Relaxed surfaces of V5S8 (C2/m)

Miller indices refer to the conventional cell with roughly a = 11.4 Å, b = 6.7 Å, c = 8.0 Å, beta = 133.8°. A slab's termination, or an adsorbate's site, needn't be the most stable one. Unless it was free, the lattice is the bulk crystal's, which may come from another functional.

A (11-1) slab with C added as an adsorbate (1 C, 16 S and 10 V atoms, net moment 0.7 μB), relaxed in RPBE with the first 13 atoms held:
27
Lattice="6.6842 0 0 1.6856 6.5851 0 0 0 23.028" pbc="T T F"
S 3.49 2.526 6.026
S 4.477 5.598 6.05
S 7.985 6.536 6.535
S 7.188 3.142 6.566
V 1.708 0.977 6.712
V 2.487 4.559 6.697
V 5.04 3.72 7.569
S 2.124 0.954 8.883
S 2.896 4.318 8.853
V 1.684 6.511 8.916
V 0.808 2.931 9.018
S 5.363 1.886 9.125
S 6.371 5.056 9.179
S 1.936 6.29 11.325
S 1.266 2.854 11.374
V 5.814 1.819 11.488
V 6.624 4.802 11.643
S 4.525 3.783 11.748
S 3.755 0.394 11.792
V 1.629 1.041 12.946
S 7.192 4.713 13.891
V 4.159 0.109 14.034
S 6.145 1.567 13.979
V 5.027 3.727 13.97
S 3.432 5.645 14.365
S 3.181 2.141 14.606
C 4.98 5.342 15.104

A (11-1) slab (32 S and 20 V atoms), relaxed in r2SCAN+rVV10:
52
Lattice="6.5495 0 0 1.6705 6.5175 0 0 0 33.3575" pbc="T T F"
S 3.376 2.508 7.208
S 4.292 5.579 7.209
S 7.758 6.5 7.7
S 6.945 3.123 7.767
V 1.634 1.051 7.932
V 2.332 4.506 7.862
V 4.834 3.742 8.776
S 2.722 4.305 10.038
S 1.985 0.939 10.109
V 8.061 6.468 10.066
V 7.258 2.904 10.211
S 5.09 1.903 10.323
S 6.112 5.035 10.427
S 1.635 6.304 12.505
S 1.01 2.923 12.602
V 5.403 1.953 12.736
V 6.213 4.88 12.92
S 4.134 3.858 12.951
S 3.441 0.496 13.052
V 1.33 1.037 14.085
S 5.771 1.581 15.102
V 4.675 3.706 15.211
S 6.749 4.727 15.199
V 3.813 0.115 15.397
S 3.322 5.668 15.559
S 2.701 2.283 15.676
S 4.745 3.579 17.682
S 4.124 0.193 17.799
V 3.633 5.747 17.96
V 2.771 2.155 18.146
S 0.698 1.134 18.159
S 1.676 4.28 18.255
V 6.116 4.824 19.273
S 4.005 5.365 20.306
V 1.234 0.981 20.438
S 3.312 2.003 20.407
V 2.043 3.909 20.622
S 6.437 2.939 20.756
S 7.482 6.074 20.852
S 1.335 0.827 22.932
S 2.355 3.959 23.034
V 6.737 2.956 23.148
S 5.462 4.922 23.248
S 4.723 1.557 23.317
V 7.605 5.912 23.292
V 2.61 2.122 24.583
V 5.811 4.81 25.424
V 5.114 1.361 25.492
S 7.05 2.74 25.591
S 7.906 5.882 25.658
S 3.157 0.285 26.149
S 4.069 3.356 26.15

A (010) slab (64 S and 40 V atoms), relaxed in r2SCAN+rVV10:
104
Lattice="8.1414 0 0 0.3249 16.017 0 0 0 28.1631" pbc="T T F"
S 6.214 0.504 7.273
S 2.126 7.626 7.275
S 6.377 8.512 7.273
S 2.288 15.634 7.275
V 4.089 0.026 7.877
V 4.251 8.034 7.877
V 0.074 0.044 8.849
S 0.051 2.469 8.83
S 8.202 5.66 8.8
V 0.236 8.053 8.849
S 0.213 10.477 8.83
S 8.365 13.669 8.8
S 4.594 6.251 9.107
S 4.756 14.259 9.107
S 3.721 1.777 9.162
V 2.241 6.141 9.208
S 3.884 9.786 9.162
V 2.403 14.15 9.208
V 6.041 1.82 9.26
V 6.203 9.828 9.26
S 2.558 4.309 10.644
S 2.721 12.317 10.644
S 6.491 0.24 10.725
S 5.932 3.67 10.684
V 0.229 4.116 10.707
S 1.812 7.789 10.7
V 4.201 7.973 10.694
S 6.654 8.248 10.725
S 6.094 11.678 10.684
V 0.391 12.125 10.707
S 1.975 15.797 10.7
V 4.363 15.982 10.694
S 0.535 2.325 12.246
S 0.697 10.334 12.246
S 7.876 5.724 12.294
V 2.032 5.99 12.293
S 8.038 13.732 12.294
V 2.195 13.999 12.293
V 4.228 3.981 12.389
V 4.391 11.989 12.389
S 3.979 1.556 12.497
V 6.366 2.008 12.46
S 4.439 6.39 12.451
S 4.141 9.565 12.497
V 6.528 10.017 12.46
S 4.601 14.399 12.451
V 0.173 3.987 13.77
V 0.335 11.996 13.77
S 2.508 4.359 14.024
S 2.671 12.367 14.024
S 6.555 0.266 14.108
S 5.932 3.685 14.055
S 2 7.601 14.139
S 6.718 8.275 14.108
S 6.094 11.694 14.055
S 2.162 15.61 14.139
V 4.335 7.973 14.393
V 4.497 15.981 14.393
V 6.121 1.943 15.703
S 0.367 2.395 15.666
S 8.211 5.57 15.712
V 6.283 9.952 15.703
S 0.529 10.404 15.666
S 8.373 13.578 15.712
V 0.28 7.979 15.774
V 0.442 15.988 15.774
S 3.811 1.626 15.917
V 2.475 5.97 15.87
S 4.773 6.236 15.869
S 3.973 9.635 15.917
V 2.638 13.978 15.87
S 4.936 14.245 15.869
S 5.996 3.712 17.438
S 6.158 11.721 17.438
S 6.555 0.282 17.479
V 0.307 3.987 17.469
S 2.695 4.171 17.463
S 1.949 7.651 17.519
V 4.279 7.844 17.456
S 6.718 8.29 17.479
V 0.469 11.995 17.469
S 2.858 12.18 17.463
S 2.112 15.66 17.519
V 4.442 15.852 17.456
V 6.446 2.132 18.903
V 6.609 10.14 18.903
S 0.624 2.174 19.001
V 2.267 5.819 18.955
S 0.787 10.183 19.001
V 2.43 13.827 18.955
S 8.056 5.709 19.057
S 8.218 13.718 19.057
S 4.295 1.483 19.333
V 4.272 3.907 19.314
S 4.457 9.491 19.333
V 4.434 11.916 19.314
S 4.447 6.3 19.363
S 4.609 14.308 19.363
V 0.256 3.926 20.286
V 0.419 11.934 20.286
S 6.272 3.448 20.89
S 2.382 4.334 20.888
S 6.435 11.456 20.89
S 2.544 12.343 20.888

A (010) slab (64 S and 40 V atoms), relaxed in r2SCAN+rVV10 with the first 66 atoms held:
104
Lattice="8.1414 0 0 0.3249 16.017 0 0 0 31.5684" pbc="T T F"
V 1.991 5.934 12.301
V 2.153 13.943 12.301
S 4.039 1.552 12.399
S 0.585 2.26 12.392
V 4.216 3.987 12.379
S 7.848 5.713 12.366
S 4.394 6.422 12.359
S 4.201 9.56 12.399
S 0.748 10.268 12.392
V 4.379 11.995 12.379
S 8.01 13.722 12.366
S 4.557 14.43 12.359
V 6.442 2.039 12.456
V 6.604 10.048 12.456
V 0.156 3.987 13.874
V 0.319 11.995 13.874
S 2.52 4.358 14.047
S 2.683 12.366 14.047
S 6.569 0.256 14.091
S 5.918 3.695 14.072
S 1.988 7.602 14.116
S 6.732 8.265 14.091
S 6.08 11.704 14.072
S 2.15 15.611 14.116
V 4.352 7.973 14.289
V 4.514 15.982 14.289
V 6.045 1.912 15.707
V 6.207 9.921 15.707
S 3.76 1.692 15.771
S 0.307 2.4 15.765
S 0.114 5.538 15.804
S 4.801 6.247 15.797
V 0.291 7.973 15.784
S 3.923 9.7 15.771
S 0.469 10.408 15.765
S 0.276 13.547 15.804
S 4.964 14.255 15.797
V 0.454 15.982 15.784
V 2.517 6.026 15.862
V 2.679 14.034 15.862
V 4.373 7.973 17.28
V 4.535 15.982 17.28
S 6.574 0.336 17.452
S 6.042 3.58 17.522
S 2.644 4.243 17.496
S 1.993 7.682 17.478
S 6.737 8.345 17.452
S 6.204 11.589 17.522
S 2.807 12.251 17.496
S 2.155 15.691 17.478
V 0.264 3.951 17.694
V 0.427 11.96 17.694
V 2.12 5.899 19.112
V 2.282 13.908 19.112
S 4.168 1.516 19.209
S 0.714 2.225 19.202
V 4.345 3.952 19.19
S 7.977 5.678 19.177
S 4.523 6.387 19.17
S 4.33 9.525 19.209
S 0.876 10.233 19.202
V 4.508 11.96 19.19
S 8.139 13.687 19.177
S 4.686 14.395 19.17
V 6.571 2.004 19.267
V 6.733 10.012 19.267
S 6.227 0.47 7.301
S 2.277 15.534 7.284
V 4.401 16.009 7.892
S 0.134 2.494 8.918
S 8.338 13.516 8.936
V 0.382 15.997 8.868
S 3.746 1.82 9.097
S 4.764 14.179 9.08
V 6.075 1.846 9.243
V 2.418 14.088 9.237
V 4.386 15.992 10.545
S 2.444 4.46 10.589
S 6.158 11.456 10.649
S 6.493 0.248 10.718
S 5.96 3.705 10.689
S 2.628 12.217 10.661
S 1.994 15.758 10.698
V 0.232 3.87 10.913
V 8.356 12.096 10.915
V 0.188 4.068 20.656
V 0.531 11.859 20.653
S 2.601 4.233 20.88
S 2.068 7.691 20.851
S 6.892 8.197 20.871
S 6.259 11.738 20.908
S 2.729 12.499 20.919
S 6.118 3.478 20.98
V 4.5 7.962 21.024
V 2.486 6.092 22.326
V 6.468 9.867 22.332
S 4.816 6.118 22.471
S 4.123 9.776 22.489
S 0.548 10.439 22.632
S 0.286 5.444 22.65
V 0.363 7.958 22.701
V 4.485 7.945 23.676
S 2.334 7.467 24.268
S 6.609 8.42 24.285

A (11-1) slab (48 S and 30 V atoms), relaxed in r2SCAN+rVV10 with the first 26 atoms held:
78
Lattice="6.5495 0 0 1.6705 6.5175 0 0 0 43.7604" pbc="T T F"
S 4.747 3.576 17.683
S 4.126 0.191 17.803
V 3.633 5.745 17.956
S 0.695 1.131 18.148
V 2.774 2.152 18.142
S 1.673 4.281 18.252
V 6.112 4.82 19.279
S 4.003 5.36 20.307
V 1.231 0.971 20.417
S 3.31 1.992 20.411
V 2.042 3.896 20.603
S 6.429 2.932 20.756
S 7.478 6.065 20.876
S 1.304 0.838 22.884
S 2.353 3.971 23.004
V 6.74 3.006 23.157
S 5.472 4.911 23.35
V 7.551 5.931 23.344
S 4.78 1.543 23.454
V 2.67 2.082 24.481
S 7.109 2.622 25.508
V 6.008 4.75 25.618
S 1.538 5.771 25.612
V 5.149 1.158 25.805
S 2.986 0.194 25.958
S 4.035 3.327 26.077
S 3.375 2.509 7.209
S 4.292 5.581 7.21
S 7.758 6.501 7.702
S 6.945 3.124 7.768
V 1.634 1.052 7.934
V 2.332 4.507 7.864
V 4.834 3.743 8.777
S 2.722 4.306 10.04
S 1.984 0.941 10.111
V 8.061 6.47 10.067
V 7.257 2.906 10.211
S 5.089 1.905 10.325
S 6.111 5.037 10.428
S 1.634 6.306 12.506
S 1.009 2.924 12.603
V 5.403 1.955 12.737
V 6.212 4.881 12.921
S 4.134 3.86 12.952
S 3.441 0.497 13.054
V 1.33 1.039 14.085
S 5.77 1.582 15.102
V 4.676 3.708 15.213
S 6.749 4.728 15.2
V 3.812 0.115 15.402
S 3.321 5.668 15.556
S 2.7 2.284 15.675
S 6.082 4.618 28.085
S 5.461 1.235 28.204
V 3.299 0.27 28.358
V 4.107 3.195 28.547
S 2.033 2.174 28.561
S 3.012 5.32 28.658
V 7.452 5.864 29.676
S 5.341 6.405 30.706
V 2.571 2.021 30.84
S 4.649 3.043 30.808
V 3.38 4.948 31.023
S 1.224 3.978 31.158
S 0.599 0.597 31.254
S 2.671 1.866 33.334
S 3.69 4.999 33.436
V 1.523 3.995 33.552
S 6.798 5.962 33.649
V 0.721 0.434 33.693
S 6.057 2.597 33.717
V 3.945 3.163 34.985
V 7.146 5.849 35.826
V 6.45 2.405 35.891
S 1.837 3.781 35.994
S 1.02 0.406 36.058
S 4.495 1.327 36.55
S 5.404 4.397 36.553
